Relaxed surfaces of Pd3Hf (P63/mmc)

Miller indices refer to the conventional cell with roughly a = 5.6 Å, c = 4.6 Å. A slab's termination, or an adsorbate's site, needn't be the most stable one. Unless it was free, the lattice is the bulk crystal's, which may come from another functional.

A (0001) slab (6 Hf and 18 Pd atoms), relaxed in r2SCAN:
24
Lattice="5.617 0 0 -2.8085 4.8644 0 0 0 26.5665" pbc="T T F"
Pd 0 1.645 7.521
Pd -1.384 4.042 7.521
Pd 1.384 4.042 7.521
Hf 2.808 1.621 7.709
Hf 0 3.243 9.748
Pd 1.388 0.801 9.843
Pd 4.229 0.801 9.843
Pd 2.808 3.262 9.843
Pd 0 1.605 12.133
Hf 2.808 1.621 12.136
Pd -1.418 4.062 12.133
Pd 1.418 4.062 12.133
Pd 1.39 0.803 14.433
Pd 4.227 0.803 14.433
Hf 0 3.243 14.43
Pd 2.808 3.259 14.433
Pd 0 1.603 16.723
Pd -1.42 4.063 16.723
Pd 1.42 4.063 16.723
Hf 2.808 1.621 16.819
Hf 0 3.243 18.857
Pd 1.425 0.823 19.045
Pd 4.192 0.823 19.045
Pd 2.808 3.219 19.045

A (10-10) slab (6 Hf and 18 Pd atoms), relaxed in r2SCAN:
24
Lattice="4.6266 0 0 0 5.617 0 0 0 27.9893" pbc="T T F"
Pd 3.47 1.41 7.547
Pd 3.47 4.207 7.547
Pd 1.157 0 8.224
Hf 1.157 2.808 8.423
Hf 3.47 0 9.876
Pd 3.47 2.808 9.987
Pd 1.157 1.41 10.763
Pd 1.157 4.207 10.763
Pd 3.47 1.414 12.368
Pd 3.47 4.203 12.368
Hf 1.157 0 13.197
Pd 1.157 2.808 13.164
Pd 3.47 0 14.826
Hf 3.47 2.808 14.792
Pd 1.157 1.394 15.621
Pd 1.157 4.223 15.621
Pd 3.47 1.399 17.226
Pd 3.47 4.218 17.226
Pd 1.157 0 18.002
Hf 1.157 2.808 18.113
Hf 3.47 0 19.566
Pd 3.47 2.808 19.765
Pd 1.157 1.399 20.442
Pd 1.157 4.218 20.442

A (11-20) slab (8 Hf and 24 Pd atoms), relaxed in r2SCAN:
32
Lattice="4.6266 0 0 0 9.7289 0 0 0 26.2642" pbc="T T F"
Pd 1.157 4.085 7.61
Pd 3.47 5.644 7.61
Pd 1.157 1.635 8.928
Pd 3.47 8.094 8.928
Hf 3.47 3.29 9.028
Hf 1.157 6.439 9.028
Pd 3.47 0.792 10.236
Pd 1.157 8.937 10.236
Pd 1.157 4.072 10.387
Pd 3.47 5.656 10.387
Hf 1.157 1.615 11.679
Hf 3.47 8.114 11.679
Pd 3.47 3.242 11.76
Pd 1.157 6.487 11.76
Pd 3.47 0.797 13.119
Pd 1.157 4.068 13.145
Pd 3.47 5.661 13.145
Pd 1.157 8.932 13.119
Pd 1.157 1.623 14.504
Pd 3.47 8.106 14.504
Hf 3.47 3.25 14.585
Hf 1.157 6.479 14.585
Pd 3.47 0.792 15.877
Pd 1.157 8.937 15.877
Pd 1.157 4.073 16.028
Pd 3.47 5.656 16.028
Hf 1.157 1.575 17.236
Hf 3.47 8.154 17.236
Pd 3.47 3.229 17.336
Pd 1.157 6.499 17.336
Pd 3.47 0.78 18.655
Pd 1.157 8.949 18.655

A (10-13) slab (14 Hf and 42 Pd atoms), relaxed in r2SCAN:
56
Lattice="5.617 0 0 2.8085 15.3091 0 0 0 25.0562" pbc="T T F"
Pd 2.808 14.063 7.605
Hf 5.617 14.044 7.824
Pd 1.395 4.87 8.088
Pd 4.222 4.87 8.088
Pd 4.191 11.79 8.267
Pd 7.043 11.79 8.267
Pd 5.617 2.6 8.701
Hf 2.808 2.731 8.87
Pd 5.617 9.486 9.009
Hf 2.808 9.507 9.174
Pd 1.394 0.344 9.392
Pd 4.223 0.344 9.392
Pd 1.406 7.211 9.648
Pd 4.211 7.211 9.648
Hf 2.808 13.264 10.172
Pd 5.617 13.26 10.267
Hf 5.617 4.826 10.408
Pd 2.808 4.906 10.467
Pd 4.22 10.967 10.97
Pd 7.014 10.967 10.97
Pd 1.39 2.521 11.193
Pd 4.227 2.521 11.193
Hf 5.617 8.598 11.596
Pd 2.808 8.602 11.684
Hf 2.808 0.215 11.902
Pd 5.617 0.219 11.897
Pd 1.405 6.308 12.39
Pd 4.212 6.308 12.39
Pd 4.214 13.196 12.666
Pd 7.02 13.196 12.666
Hf 2.808 3.979 13.154
Pd 5.617 3.975 13.16
Pd 5.617 10.902 13.372
Hf 2.808 10.906 13.46
Pd 1.39 1.674 13.863
Pd 4.227 1.674 13.863
Pd 4.205 8.536 14.086
Pd 7.029 8.536 14.086
Pd 5.617 14.597 14.589
Hf 2.808 14.678 14.648
Pd 2.808 6.244 14.789
Hf 5.617 6.239 14.884
Pd 4.214 12.293 15.408
Pd 7.019 12.293 15.408
Pd 1.394 3.851 15.664
Pd 4.223 3.851 15.664
Hf 5.617 9.997 15.882
Pd 2.808 10.018 16.047
Hf 2.808 1.464 16.186
Pd 5.617 1.595 16.355
Pd 4.234 7.714 16.789
Pd 7 7.714 16.789
Pd 4.204 14.634 16.968
Pd 7.03 14.634 16.968
Hf 2.808 5.46 17.233
Pd 5.617 5.441 17.451
